Relaxed structures from a DFT study of these cases:
- a 2-atom Al cluster on monolayer MoS2
- a single Al adatom on monolayer MoS2
- a 3-atom Al cluster on monolayer MoS2
- a 4-atom Al cluster on monolayer MoS2
- a 5-atom Al cluster on monolayer MoS2
- a 6-atom Al cluster on monolayer MoS2

They can include metastable forms and reference structures, such as a clean host or a free molecule. Learned potentials proposed many of the starting structures, and made any amorphous part.

A slab (Al4Mo16S32), relaxed in r2SCAN+rVV10:
52
Lattice="12.6896 0 0 6.3448 10.9895 0 0 0 21.6" pbc="T T F"
S 1.597 0.925 1.991
S 4.766 0.914 2.009
S 7.931 0.924 2.016
S 11.095 0.938 1.994
S 3.171 3.647 1.992
S 6.351 3.644 1.999
S 9.517 3.671 2.031
S 12.685 3.665 2.017
S 4.76 6.38 1.952
S 7.945 6.404 2.01
S 11.095 6.406 2.027
S 14.252 6.41 1.99
S 6.372 9.172 1.953
S 9.535 9.164 1.995
S 12.686 9.159 2.014
S 15.831 9.176 1.98
Mo 12.681 0.01 3.525
Mo 6.332 5.479 3.537
Mo 15.846 5.496 3.523
Mo 4.764 8.236 3.455
Mo 7.938 8.261 3.537
Mo 6.348 -0.001 3.57
Mo 9.528 0.009 3.557
Mo 1.586 2.746 3.56
Mo 4.76 2.747 3.559
Mo 7.928 2.747 3.577
Mo 11.104 2.746 3.579
Mo 9.517 5.492 3.592
Mo 12.69 5.494 3.575
Mo 11.101 8.242 3.572
Mo 14.273 8.227 3.556
Mo 9.517 10.988 3.556
S 1.574 0.904 5.105
S 4.754 0.917 5.119
S 7.942 0.905 5.125
S 11.12 0.898 5.122
S 3.175 3.681 5.104
S 6.334 3.672 5.119
S 9.516 3.656 5.14
S 12.699 3.661 5.128
S 7.887 6.439 5.119
S 11.111 6.417 5.138
S 14.297 6.406 5.12
S 4.756 6.456 5.087
S 6.307 9.136 5.087
S 15.919 9.122 5.108
S 9.508 9.164 5.116
S 12.701 9.154 5.121
Al 6.851 7.026 7.379
Al 4.285 6.527 7.467
Al 16.043 9.045 7.525
Al 6.008 9.497 7.471

A slab (Al4Mo16S32), relaxed in r2SCAN+rVV10:
52
Lattice="12.6896 0 0 6.3448 10.9895 0 0 0 21.6" pbc="T T F"
S 1.607 0.916 1.99
S 4.763 0.912 2.028
S 7.918 0.908 2.007
S 11.104 0.891 1.955
S 3.18 3.666 2.011
S 6.328 3.67 1.998
S 9.496 3.676 1.958
S 12.716 3.679 1.975
S 4.756 6.408 2.012
S 7.921 6.42 1.995
S 11.114 6.427 1.991
S 14.281 6.414 2.011
S 6.349 9.144 1.995
S 15.86 9.139 1.997
S 9.522 9.162 2.022
S 12.689 9.164 2.026
Mo 0.012 0 3.524
Mo 11.098 2.742 3.463
Mo 7.922 2.763 3.536
Mo 9.523 5.508 3.528
Mo 15.874 10.973 3.536
Mo 3.167 0.002 3.578
Mo 1.586 2.737 3.55
Mo 4.759 2.748 3.573
Mo 6.346 5.492 3.562
Mo 12.68 5.501 3.553
Mo 15.86 5.493 3.569
Mo 7.927 8.239 3.563
Mo 11.102 8.238 3.575
Mo 14.276 8.242 3.571
Mo 17.447 8.244 3.56
Mo 12.687 10.987 3.588
S 1.56 0.92 5.121
S 4.753 0.92 5.137
S 7.974 0.938 5.11
S 11.099 0.96 5.096
S 9.553 3.642 5.091
S 12.641 3.636 5.101
S 3.159 3.659 5.122
S 6.356 3.664 5.119
S 4.762 6.413 5.12
S 7.945 6.399 5.111
S 11.094 6.391 5.122
S 14.266 6.402 5.121
S 12.691 9.149 5.136
S 6.342 9.178 5.108
S 9.512 9.154 5.127
S 15.868 9.166 5.118
Al 9.079 1.447 7.361
Al 11.663 1.044 7.474
Al 9.82 3.956 7.484
Al 12.497 3.622 7.553

A slab (Al4Mo16S32), relaxed in r2SCAN+rVV10:
52
Lattice="12.6896 0 0 6.3448 10.9895 0 0 0 21.6" pbc="T T F"
S 1.57 0.928 1.995
S 4.758 0.932 2.008
S 7.947 0.928 1.995
S 11.104 0.923 2.009
S 3.181 3.658 2.027
S 6.336 3.658 2.027
S 9.516 3.658 2.013
S 12.691 3.658 2.013
S 4.759 6.404 2.016
S 7.919 6.392 1.991
S 11.103 6.38 1.98
S 14.288 6.392 1.991
S 6.332 9.164 1.991
S 9.494 9.171 1.955
S 12.712 9.171 1.955
S 15.874 9.165 1.991
Mo 7.925 8.229 3.525
Mo 14.283 8.229 3.526
Mo 11.103 8.251 3.463
Mo 9.496 10.987 3.535
Mo 12.71 10.987 3.536
Mo 0 0.001 3.559
Mo 9.517 0.001 3.559
Mo 1.587 2.746 3.573
Mo 4.759 2.749 3.592
Mo 7.931 2.746 3.573
Mo 11.104 2.751 3.571
Mo 3.172 5.495 3.575
Mo 6.346 5.495 3.575
Mo 9.505 5.501 3.555
Mo 12.702 5.5 3.555
Mo 4.759 8.244 3.558
S 1.588 0.905 5.117
S 4.758 0.863 5.116
S 7.929 0.905 5.118
S 11.104 0.911 5.122
S 3.164 3.667 5.139
S 6.353 3.667 5.139
S 9.519 3.677 5.123
S 12.688 3.677 5.123
S 4.759 6.419 5.126
S 7.939 6.43 5.121
S 14.268 6.429 5.122
S 11.103 6.472 5.107
S 9.551 9.139 5.091
S 12.656 9.139 5.091
S 6.36 9.151 5.107
S 15.848 9.151 5.107
Al 11.1 10.686 7.382
Al 11.101 6.644 7.532
Al 9.386 8.716 7.474
Al 12.815 8.719 7.476

A slab (Al4Mo16S32), relaxed in r2SCAN+rVV10:
52
Lattice="12.6896 0 0 6.3448 10.9895 0 0 0 21.6" pbc="T T F"
S 1.597 0.912 1.991
S 4.761 0.919 2
S 7.928 0.914 1.989
S 11.109 0.898 1.99
S 3.179 3.665 2.002
S 6.338 3.67 1.996
S 9.504 3.677 1.99
S 12.707 3.673 1.994
S 4.758 6.41 2.016
S 7.921 6.414 1.995
S 11.105 6.421 1.991
S 14.281 6.415 2.002
S 6.343 9.148 1.995
S 15.865 9.148 1.996
S 9.516 9.157 2
S 12.694 9.159 2
Mo 11.096 2.743 3.492
Mo 3.175 -0.001 3.556
Mo 6.345 0 3.552
Mo 1.604 2.734 3.555
Mo 4.762 2.75 3.559
Mo 7.915 2.76 3.552
Mo 6.351 5.49 3.568
Mo 9.51 5.512 3.551
Mo 12.687 5.517 3.555
Mo 15.857 5.492 3.565
Mo 7.927 8.24 3.554
Mo 11.104 8.244 3.556
Mo 14.28 8.244 3.559
Mo 17.447 8.249 3.568
Mo 6.356 10.975 3.551
Mo 15.865 10.97 3.552
S 1.589 0.907 5.116
S 4.762 0.912 5.113
S 7.929 0.915 5.104
S 11.096 0.895 5.123
S 3.18 3.658 5.12
S 6.349 3.661 5.128
S 9.496 3.668 5.123
S 12.679 3.657 5.076
S 4.758 6.41 5.122
S 7.935 6.411 5.127
S 11.097 6.417 5.116
S 14.275 6.42 5.12
S 6.347 9.161 5.127
S 9.518 9.158 5.113
S 12.688 9.162 5.113
S 15.862 9.163 5.128
Al 11.674 3.077 7.166
Al 11.079 0.451 7.487
Al 9.103 3.88 7.486
Al 10.534 2.421 9.291

A slab (Al4Mo16S32), relaxed in PBEsol:
52
Lattice="12.5632 0 0 6.2816 10.8801 0 0 0 21.3849" pbc="T T F"
S 10.993 6.309 1.924
S 9.394 9.084 1.909
S 12.591 9.084 1.909
S 1.555 0.918 1.963
S 4.711 0.927 1.972
S 7.867 0.918 1.963
S 10.993 0.911 1.975
S 3.149 3.625 1.994
S 6.273 3.625 1.994
S 9.42 3.614 1.972
S 12.565 3.614 1.972
S 4.711 6.342 1.985
S 7.834 6.329 1.95
S 14.152 6.329 1.95
S 6.266 9.075 1.957
S 15.72 9.075 1.957
Mo 10.993 8.165 3.409
Mo 0.002 0 3.529
Mo 9.421 0 3.529
Mo 1.571 2.719 3.541
Mo 7.852 2.719 3.541
Mo 10.993 2.722 3.536
Mo 6.284 5.443 3.545
Mo 9.411 5.445 3.508
Mo 12.574 5.445 3.508
Mo 15.701 5.443 3.545
Mo 7.848 8.148 3.487
Mo 14.137 8.148 3.487
Mo 17.274 8.162 3.531
Mo 9.408 10.876 3.502
Mo 12.578 10.875 3.502
Mo 4.711 2.723 3.561
S 1.577 0.893 5.088
S 4.711 0.854 5.085
S 7.845 0.893 5.088
S 10.993 0.903 5.094
S 3.131 3.632 5.11
S 6.292 3.632 5.11
S 9.427 3.647 5.089
S 12.558 3.647 5.089
S 4.711 6.357 5.101
S 7.875 6.371 5.09
S 10.993 6.412 5.057
S 14.111 6.371 5.09
S 9.472 9.035 5.052
S 12.514 9.035 5.052
S 6.304 9.057 5.078
S 15.682 9.058 5.078
Al 10.992 10.393 7.281
Al 9.239 8.442 7.403
Al 12.746 8.443 7.403
Al 10.994 6.39 7.479

A slab (Al4Mo16S32), relaxed in rev-vdW-DF2:
52
Lattice="12.6803 0 0 6.3402 10.9815 0 0 0 21.5842" pbc="T T F"
S 9.482 9.164 1.94
S 12.708 9.164 1.94
S 1.571 0.927 1.982
S 4.755 0.929 1.991
S 7.939 0.927 1.982
S 11.096 0.922 1.995
S 3.176 3.658 2.011
S 6.335 3.657 2.011
S 9.509 3.654 1.997
S 12.682 3.654 1.997
S 4.755 6.398 2.003
S 7.911 6.391 1.977
S 11.095 6.374 1.96
S 14.28 6.391 1.978
S 6.331 9.156 1.979
S 15.86 9.156 1.979
Mo 9.497 5.497 3.549
Mo 12.694 5.497 3.549
Mo 7.92 8.222 3.529
Mo 11.095 8.245 3.459
Mo 14.271 8.222 3.529
Mo 9.491 10.978 3.534
Mo 12.7 10.978 3.534
Mo 0.001 0.001 3.557
Mo 9.509 0.001 3.557
Mo 1.586 2.744 3.571
Mo 4.755 2.749 3.584
Mo 7.925 2.744 3.571
Mo 11.095 2.748 3.568
Mo 6.342 5.491 3.573
Mo 15.849 5.491 3.574
Mo 4.755 8.238 3.556
S 1.588 0.904 5.128
S 4.755 0.87 5.12
S 7.923 0.903 5.128
S 11.095 0.91 5.133
S 3.164 3.662 5.148
S 6.346 3.663 5.148
S 9.513 3.675 5.132
S 12.678 3.675 5.132
S 4.755 6.415 5.138
S 7.936 6.423 5.134
S 14.254 6.422 5.134
S 11.096 6.47 5.107
S 6.353 9.145 5.119
S 9.551 9.131 5.1
S 12.64 9.131 5.1
S 15.838 9.146 5.118
Al 11.095 10.647 7.44
Al 9.308 8.667 7.519
Al 12.883 8.668 7.519
Al 11.097 6.589 7.581

A slab (Al4Mo16S32), relaxed in PBEsol:
52
Lattice="12.5632 0 0 6.2816 10.8801 0 0 0 21.3849" pbc="T T F"
S 1.576 0.909 1.949
S 4.718 0.913 1.949
S 7.85 0.906 1.934
S 10.997 6.35 1.949
S 9.416 9.063 1.947
S 12.572 9.069 1.949
S 10.999 0.904 1.975
S 3.14 3.627 1.96
S 6.282 3.632 1.954
S 9.423 3.633 1.975
S 12.564 3.627 1.972
S 4.715 6.349 1.98
S 7.841 6.348 1.952
S 14.133 6.346 1.96
S 6.278 9.056 1.952
S 15.709 9.065 1.954
Mo 6.286 0.003 3.505
Mo 1.582 2.712 3.522
Mo 4.712 2.723 3.513
Mo 7.84 2.718 3.518
Mo 10.99 2.718 3.505
Mo 6.293 5.434 3.533
Mo 15.698 5.437 3.525
Mo 9.409 5.467 3.512
Mo 12.562 5.454 3.522
Mo 7.847 8.157 3.513
Mo 10.992 8.166 3.505
Mo 14.137 8.16 3.513
Mo 17.275 8.173 3.533
Mo 6.298 10.855 3.512
Mo 9.427 10.877 3.505
Mo 15.696 10.871 3.518
S 10.993 0.818 5.124
S 1.585 0.892 5.073
S 4.713 0.901 5.067
S 7.846 0.903 5.083
S 3.152 3.623 5.085
S 6.286 3.618 5.096
S 12.589 3.642 5.08
S 9.346 3.672 5.124
S 4.712 6.347 5.083
S 7.854 6.351 5.098
S 10.987 6.367 5.073
S 14.136 6.358 5.085
S 6.286 9.066 5.098
S 9.427 9.07 5.067
S 12.559 9.071 5.067
S 15.699 9.075 5.096
Al 10.985 2.716 6.744
Al 10.624 0.045 7.392
Al 8.492 3.74 7.392
Al 9.966 2.127 9.028

A slab (Al4Mo16S32), relaxed in rev-vdW-DF2:
52
Lattice="12.6803 0 0 6.3402 10.9815 0 0 0 21.5842" pbc="T T F"
S 1.589 0.914 1.973
S 4.765 0.92 1.975
S 7.924 0.914 1.965
S 11.104 0.914 2.003
S 3.171 3.663 1.982
S 6.341 3.663 1.979
S 9.514 3.669 2.003
S 12.675 3.658 1.991
S 4.755 6.406 1.999
S 7.918 6.405 1.97
S 11.096 6.41 1.973
S 14.268 6.405 1.982
S 6.336 9.145 1.97
S 9.511 9.152 1.969
S 12.689 9.157 1.975
S 15.854 9.151 1.979
Mo 6.347 0.004 3.545
Mo 1.596 2.737 3.549
Mo 4.755 2.748 3.546
Mo 11.092 2.744 3.544
Mo 9.495 5.519 3.547
Mo 12.679 5.505 3.549
Mo 7.922 8.234 3.536
Mo 11.096 8.242 3.539
Mo 14.267 8.235 3.545
Mo 6.357 10.955 3.547
Mo 9.515 10.979 3.538
Mo 7.915 2.742 3.554
Mo 6.351 5.488 3.56
Mo 15.844 5.487 3.56
Mo 17.438 8.247 3.56
Mo 15.842 10.975 3.554
S 1.6 0.903 5.115
S 4.755 0.912 5.112
S 7.922 0.914 5.129
S 3.177 3.654 5.126
S 6.338 3.655 5.131
S 12.707 3.676 5.112
S 4.759 6.408 5.125
S 7.923 6.419 5.133
S 11.092 6.425 5.116
S 14.263 6.416 5.126
S 6.35 9.143 5.133
S 9.512 9.152 5.108
S 12.678 9.153 5.112
S 15.844 9.153 5.131
S 11.095 0.826 5.183
S 9.433 3.704 5.183
Al 11.101 2.748 6.802
Al 10.863 0.06 7.515
Al 8.652 3.881 7.516
Al 10.161 2.204 9.138

A slab (Al5Mo16S32, net moment 1 μB), relaxed in r2SCAN+rVV10:
53
Lattice="12.6896 0 0 6.3448 10.9895 0 0 0 21.6" pbc="T T F"
S 12.727 9.175 1.942
S 1.556 0.946 1.981
S 7.949 0.932 2.013
S 11.096 0.927 2.02
S 4.755 0.951 1.969
S 3.174 3.659 2.009
S 6.361 3.66 2.027
S 9.508 3.66 2.037
S 12.676 3.662 2.023
S 4.77 6.391 2.014
S 7.93 6.398 2.015
S 11.103 6.378 1.988
S 14.283 6.377 1.984
S 6.348 9.158 2.002
S 9.488 9.168 1.955
S 15.9 9.171 1.977
Mo 3.158 0.037 3.508
Mo 6.32 0.01 3.503
Mo 11.121 8.248 3.462
Mo 14.313 8.224 3.496
Mo 12.69 0.004 3.556
Mo 4.752 2.749 3.568
Mo 7.928 2.748 3.599
Mo 11.097 2.751 3.59
Mo 14.27 2.75 3.569
Mo 3.17 5.485 3.562
Mo 6.351 5.487 3.582
Mo 9.515 5.499 3.579
Mo 12.689 5.497 3.569
Mo 4.767 8.235 3.554
Mo 7.928 8.235 3.554
Mo 15.87 10.971 3.568
S 9.563 9.181 5.04
S 1.593 0.913 5.107
S 4.703 0.897 5.14
S 7.899 0.87 5.121
S 11.107 0.903 5.126
S 3.173 3.652 5.137
S 6.33 3.656 5.145
S 12.691 3.675 5.139
S 4.756 6.408 5.118
S 7.936 6.423 5.135
S 14.273 6.442 5.111
S 11.11 6.485 5.121
S 12.682 9.099 5.085
S 15.858 9.129 5.1
S 6.348 9.156 5.11
S 9.52 3.678 5.15
Al 12.938 10.756 7.23
Al 13.096 8.117 7.261
Al 10.455 9.249 7.285
Al 4.312 0.957 7.527
Al 10.949 6.602 7.632

A slab (Al5Mo16S32, net moment 1 μB), relaxed in r2SCAN+rVV10:
53
Lattice="12.6896 0 0 6.3448 10.9895 0 0 0 21.6" pbc="T T F"
S 1.584 0.919 1.999
S 4.752 0.91 1.983
S 7.937 0.892 1.977
S 11.102 0.908 1.985
S 3.169 3.672 1.997
S 6.339 3.678 1.988
S 9.526 3.676 1.99
S 12.7 3.671 1.992
S 4.76 6.415 2.011
S 7.925 6.417 1.991
S 11.109 6.417 1.998
S 14.28 6.414 2.014
S 6.349 9.159 2.008
S 9.512 9.155 2.003
S 12.695 9.152 2.003
S 15.867 9.156 2.015
Mo 6.337 0.003 3.545
Mo 4.754 2.735 3.536
Mo 7.925 2.725 3.505
Mo 11.115 2.73 3.53
Mo 9.508 5.515 3.542
Mo 3.171 0.002 3.553
Mo 9.522 0.004 3.561
Mo 12.683 0.005 3.554
Mo 1.586 2.749 3.553
Mo 3.177 5.495 3.567
Mo 6.347 5.504 3.56
Mo 12.687 5.493 3.559
Mo 4.766 8.243 3.567
Mo 7.927 8.241 3.56
Mo 11.103 8.244 3.558
Mo 14.277 8.245 3.567
S 1.586 0.919 5.109
S 4.761 0.92 5.111
S 7.92 0.929 5.128
S 11.096 0.935 5.121
S 6.358 3.641 5.121
S 9.497 3.644 5.109
S 3.182 3.654 5.112
S 12.682 3.656 5.108
S 4.766 6.41 5.13
S 7.939 6.385 5.132
S 11.098 6.414 5.111
S 14.274 6.409 5.12
S 6.348 9.168 5.121
S 9.52 9.163 5.114
S 12.687 9.168 5.117
S 15.867 9.163 5.125
Al 9.78 2.782 7.387
Al 6.009 2.993 7.469
Al 7.923 4.889 7.469
Al 7.798 0.913 7.579
Al 8.013 3.011 9.288

A slab (Al5Mo16S32, net moment 1 μB), relaxed in r2SCAN+rVV10:
53
Lattice="12.6896 0 0 6.3448 10.9895 0 0 0 21.6" pbc="T T F"
S 1.595 0.92 1.998
S 4.751 0.922 2.002
S 7.902 0.927 1.959
S 11.127 0.92 1.975
S 3.173 3.666 2.012
S 6.34 3.668 2.006
S 9.516 3.664 2.003
S 12.698 3.666 1.999
S 4.762 6.407 2.005
S 7.938 6.405 2.008
S 11.1 6.406 2.011
S 14.277 6.407 2.003
S 6.357 9.149 1.988
S 15.866 9.149 1.998
S 9.52 9.158 2.002
S 12.682 9.15 1.991
Mo 9.496 0.037 3.486
Mo 7.917 2.734 3.549
Mo 11.115 2.745 3.543
Mo 14.255 8.24 3.549
Mo 6.359 10.971 3.542
Mo 12.684 10.981 3.545
Mo 4.759 2.749 3.566
Mo 14.273 2.746 3.563
Mo 6.345 5.498 3.562
Mo 9.516 5.494 3.567
Mo 12.691 5.493 3.561
Mo 15.862 5.499 3.566
Mo 4.787 8.238 3.551
Mo 7.936 8.242 3.558
Mo 11.101 8.244 3.56
Mo 9.516 10.986 3.558
S 1.577 0.908 5.118
S 4.765 0.91 5.117
S 7.918 0.909 5.127
S 11.099 0.909 5.119
S 9.523 3.639 5.113
S 3.171 3.663 5.121
S 6.348 3.664 5.121
S 12.686 3.661 5.118
S 4.762 6.418 5.121
S 7.931 6.414 5.121
S 11.107 6.412 5.119
S 14.273 6.417 5.118
S 6.35 9.164 5.118
S 9.518 9.158 5.121
S 12.69 9.161 5.119
S 15.861 9.199 5.081
Al 7.564 0.513 7.521
Al 11.501 0.493 7.501
Al 15.963 9.449 7.459
Al 9.555 2.34 7.573
Al 9.487 0.189 9.294

A slab (Al5Mo16S32, net moment 1 μB), relaxed in r2SCAN+rVV10:
53
Lattice="12.6896 0 0 6.3448 10.9895 0 0 0 21.6" pbc="T T F"
S 1.605 0.916 1.946
S 4.784 0.916 1.98
S 7.929 0.912 2.001
S 11.085 0.919 1.978
S 3.191 3.684 1.974
S 6.353 3.671 2
S 9.504 3.681 1.997
S 12.675 3.684 1.995
S 4.759 6.413 2.002
S 7.937 6.409 2.014
S 11.113 6.414 2.034
S 14.263 6.408 2.023
S 6.347 9.136 1.968
S 9.514 9.133 2.011
S 12.681 9.141 2.023
S 15.846 9.144 2
Mo 3.191 0.008 3.522
Mo 4.76 2.747 3.543
Mo 1.599 2.756 3.502
Mo 11.083 2.757 3.539
Mo 17.445 8.253 3.548
Mo 6.356 10.976 3.492
Mo 7.934 2.748 3.559
Mo 3.175 5.494 3.559
Mo 6.346 5.499 3.563
Mo 9.521 5.495 3.579
Mo 12.691 5.489 3.59
Mo 7.906 8.241 3.57
Mo 11.1 8.238 3.585
Mo 14.273 8.236 3.577
Mo 12.691 10.987 3.561
Mo 15.855 10.971 3.551
S 1.595 0.923 5.038
S 4.758 0.923 5.105
S 7.934 0.912 5.114
S 11.126 0.911 5.091
S 12.696 3.616 5.123
S 3.171 3.653 5.098
S 6.339 3.66 5.11
S 9.513 3.656 5.124
S 4.758 6.418 5.118
S 7.923 6.405 5.133
S 14.286 6.403 5.135
S 6.343 9.207 5.119
S 9.483 9.195 5.146
S 12.692 9.163 5.138
S 15.867 9.159 5.129
S 11.104 6.405 5.152
Al 1.456 0.931 7.391
Al 11.397 0.888 7.486
Al 8.882 9.527 7.607
Al 6.292 9.564 7.569
Al 12.702 3.217 7.66

A slab (Al5Mo16S32, net moment 1 μB), relaxed in r2SCAN+rVV10:
53
Lattice="12.6896 0 0 6.3448 10.9895 0 0 0 21.6" pbc="T T F"
S 1.578 0.92 1.999
S 4.76 0.929 1.987
S 7.934 0.918 2.003
S 11.101 0.914 2.012
S 3.173 3.664 2
S 6.346 3.67 2.008
S 9.517 3.655 2.001
S 12.689 3.653 1.998
S 4.765 6.409 2.008
S 7.929 6.41 2.003
S 11.11 6.385 1.967
S 14.289 6.407 1.988
S 6.339 9.162 2.002
S 9.496 9.177 1.967
S 12.697 9.161 1.997
S 15.866 9.159 2.004
Mo 3.179 0.015 3.544
Mo 6.333 0.02 3.549
Mo 9.529 5.486 3.546
Mo 12.708 5.492 3.542
Mo 11.071 8.226 3.485
Mo 7.931 8.257 3.548
Mo 1.59 2.75 3.557
Mo 4.756 2.749 3.558
Mo 7.93 2.746 3.562
Mo 11.103 2.749 3.564
Mo 3.173 5.492 3.558
Mo 6.344 5.495 3.566
Mo 4.758 8.242 3.563
Mo 14.288 8.223 3.551
Mo 6.346 10.988 3.565
Mo 15.858 10.987 3.566
S 1.597 0.914 5.118
S 4.754 0.916 5.118
S 7.922 0.913 5.12
S 11.104 0.916 5.122
S 3.173 3.664 5.121
S 6.343 3.66 5.121
S 9.516 3.667 5.121
S 12.693 3.675 5.117
S 4.755 6.41 5.121
S 7.952 6.422 5.114
S 11.115 6.412 5.12
S 14.273 6.405 5.119
S 12.651 9.137 5.083
S 6.348 9.156 5.123
S 9.524 9.166 5.128
S 15.857 9.152 5.121
Al 11.747 6.34 7.486
Al 9.106 7.129 7.518
Al 12.425 9.102 7.472
Al 9.727 9.764 7.509
Al 10.919 8.09 9.278

A slab (Al5Mo16S32, net moment 1 μB), relaxed in r2SCAN+rVV10:
53
Lattice="12.6896 0 0 6.3448 10.9895 0 0 0 21.6" pbc="T T F"
S 1.592 0.916 2.009
S 4.753 0.916 2.01
S 7.913 0.919 1.985
S 11.121 0.92 1.984
S 3.172 3.659 2.013
S 6.337 3.663 1.999
S 9.518 3.67 1.983
S 12.697 3.662 2
S 4.758 6.399 1.993
S 7.93 6.413 1.999
S 11.104 6.413 1.999
S 14.276 6.399 1.994
S 15.861 9.146 1.99
S 6.354 9.158 1.988
S 9.518 9.155 2.004
S 12.68 9.159 1.988
Mo 9.518 0.016 3.511
Mo 7.939 2.757 3.543
Mo 11.096 2.756 3.545
Mo 4.776 8.236 3.532
Mo 14.257 8.236 3.532
Mo 1.585 2.744 3.567
Mo 4.761 2.744 3.567
Mo 3.173 5.498 3.56
Mo 6.345 5.495 3.555
Mo 9.517 5.493 3.552
Mo 12.689 5.495 3.556
Mo 7.931 8.241 3.556
Mo 11.104 8.241 3.556
Mo 6.349 10.983 3.557
Mo 9.517 10.981 3.567
Mo 12.686 10.983 3.558
S 1.583 0.909 5.125
S 4.761 0.909 5.125
S 7.949 0.921 5.117
S 11.087 0.92 5.119
S 3.173 3.666 5.121
S 6.355 3.663 5.116
S 9.517 3.663 5.114
S 12.679 3.663 5.116
S 4.764 6.419 5.112
S 7.933 6.406 5.112
S 11.101 6.406 5.113
S 14.271 6.419 5.112
S 9.517 9.15 5.122
S 6.323 9.156 5.116
S 12.714 9.156 5.12
S 15.859 9.197 5.145
Al 14.47 9.5 7.308
Al 17.291 9.495 7.372
Al 8.195 1.245 7.532
Al 10.908 1.212 7.547
Al 15.821 10.613 9.243

A slab (Al5Mo16S32, net moment 0.9 μB), relaxed in PBEsol:
53
Lattice="12.5632 0 0 6.2816 10.8801 0 0 0 21.3849" pbc="T T F"
S 1.589 0.908 1.905
S 4.738 0.908 1.941
S 10.973 0.911 1.933
S 3.163 3.651 1.933
S 6.285 9.043 1.936
S 7.85 0.905 1.962
S 6.29 3.635 1.963
S 9.406 3.648 1.957
S 12.546 3.649 1.951
S 4.712 6.347 1.966
S 7.86 6.343 1.978
S 14.121 6.345 1.987
S 11.001 6.352 2
S 9.421 9.04 1.969
S 12.554 9.048 1.991
S 15.687 9.051 1.964
Mo 3.158 0.007 3.482
Mo 6.282 0 3.526
Mo 1.586 2.729 3.46
Mo 4.71 2.719 3.507
Mo 7.857 2.721 3.523
Mo 10.97 2.726 3.501
Mo 3.143 5.437 3.526
Mo 6.283 5.444 3.53
Mo 9.425 5.438 3.548
Mo 7.836 8.157 3.534
Mo 14.133 8.153 3.546
Mo 17.269 8.168 3.516
Mo 6.29 10.876 3.457
Mo 15.7 10.865 3.513
Mo 12.563 5.432 3.555
Mo 10.982 8.16 3.558
S 1.577 0.919 5.002
S 11.017 0.906 5.049
S 4.708 0.913 5.074
S 7.858 0.904 5.082
S 3.135 3.612 5.067
S 6.275 3.621 5.079
S 9.42 3.615 5.096
S 12.57 3.572 5.085
S 7.845 6.342 5.104
S 10.993 6.337 5.124
S 14.143 6.336 5.106
S 4.711 6.354 5.087
S 6.282 9.117 5.081
S 9.39 9.105 5.104
S 12.567 9.075 5.106
S 15.714 9.072 5.099
Al 1.416 0.947 7.355
Al 11.229 0.921 7.453
Al 6.178 9.473 7.524
Al 12.545 3.263 7.598
Al 8.774 9.396 7.57

A slab (Al5Mo16S32, net moment 1 μB), relaxed in rev-vdW-DF2:
53
Lattice="12.6803 0 0 6.3402 10.9815 0 0 0 21.5842" pbc="T T F"
S 1.602 0.92 1.93
S 4.783 0.922 1.966
S 7.922 0.914 1.987
S 11.077 0.921 1.957
S 3.195 3.684 1.962
S 6.345 3.667 1.991
S 9.495 3.679 1.983
S 12.667 3.679 1.977
S 4.753 6.404 1.991
S 7.932 6.396 1.997
S 11.1 6.412 2.022
S 14.256 6.402 2.01
S 6.339 9.129 1.957
S 9.515 9.127 1.987
S 12.668 9.136 2.014
S 15.833 9.137 1.983
Mo 3.19 0.009 3.511
Mo 4.755 2.745 3.549
Mo 1.604 2.755 3.499
Mo 11.071 2.752 3.537
Mo 17.426 8.244 3.546
Mo 6.347 10.977 3.49
Mo 15.847 10.965 3.543
Mo 6.34 0.002 3.561
Mo 7.93 2.747 3.559
Mo 3.172 5.488 3.563
Mo 6.341 5.495 3.564
Mo 9.51 5.487 3.58
Mo 12.68 5.484 3.584
Mo 7.912 8.229 3.556
Mo 11.083 8.236 3.592
Mo 14.264 8.23 3.574
S 1.594 0.924 5.045
S 4.751 0.918 5.119
S 7.934 0.91 5.125
S 11.12 0.911 5.094
S 3.165 3.648 5.116
S 9.507 3.649 5.142
S 12.688 3.613 5.122
S 6.337 3.658 5.126
S 4.756 6.416 5.13
S 7.918 6.406 5.144
S 14.271 6.399 5.148
S 6.344 9.193 5.116
S 9.477 9.184 5.133
S 12.685 9.159 5.148
S 15.857 9.155 5.14
S 11.094 6.396 5.165
Al 1.447 0.935 7.426
Al 11.344 0.884 7.534
Al 6.258 9.506 7.599
Al 12.66 3.282 7.715
Al 8.9 9.456 7.684

A slab (Al5Mo16S32, net moment 1 μB), relaxed in PBEsol:
53
Lattice="12.5632 0 0 6.2816 10.8801 0 0 0 21.3849" pbc="T T F"
S 7.828 0.912 1.935
S 11.018 0.913 1.933
S 9.423 3.639 1.935
S 15.703 9.046 1.943
S 1.577 0.908 1.974
S 4.704 0.907 1.975
S 3.141 3.622 1.978
S 6.27 3.628 1.959
S 12.575 3.628 1.96
S 4.712 6.336 1.958
S 14.132 6.336 1.959
S 7.851 6.351 1.966
S 10.994 6.351 1.966
S 6.292 9.066 1.955
S 9.422 9.062 1.971
S 12.553 9.067 1.954
Mo 9.425 0.016 3.454
Mo 1.567 2.717 3.534
Mo 4.714 2.717 3.534
Mo 7.864 2.729 3.496
Mo 10.982 2.728 3.496
Mo 6.282 5.439 3.523
Mo 9.422 5.435 3.518
Mo 12.562 5.439 3.524
Mo 15.704 5.443 3.528
Mo 4.726 8.156 3.5
Mo 7.852 8.16 3.527
Mo 10.993 8.16 3.527
Mo 14.117 8.156 3.5
Mo 6.282 10.876 3.521
Mo 9.422 10.87 3.536
Mo 12.562 10.874 3.522
S 1.562 0.901 5.095
S 4.718 0.901 5.095
S 7.886 0.906 5.08
S 10.961 0.907 5.083
S 3.141 3.63 5.09
S 6.302 3.619 5.083
S 9.423 3.614 5.082
S 12.543 3.619 5.084
S 7.855 6.339 5.083
S 10.989 6.34 5.083
S 4.716 6.355 5.081
S 14.129 6.356 5.082
S 6.253 9.072 5.092
S 9.423 9.058 5.096
S 12.591 9.072 5.094
S 15.703 9.119 5.094
Al 14.269 9.611 7.218
Al 17.145 9.614 7.223
Al 8.097 1.453 7.448
Al 10.814 1.444 7.458
Al 15.695 10.605 9.157
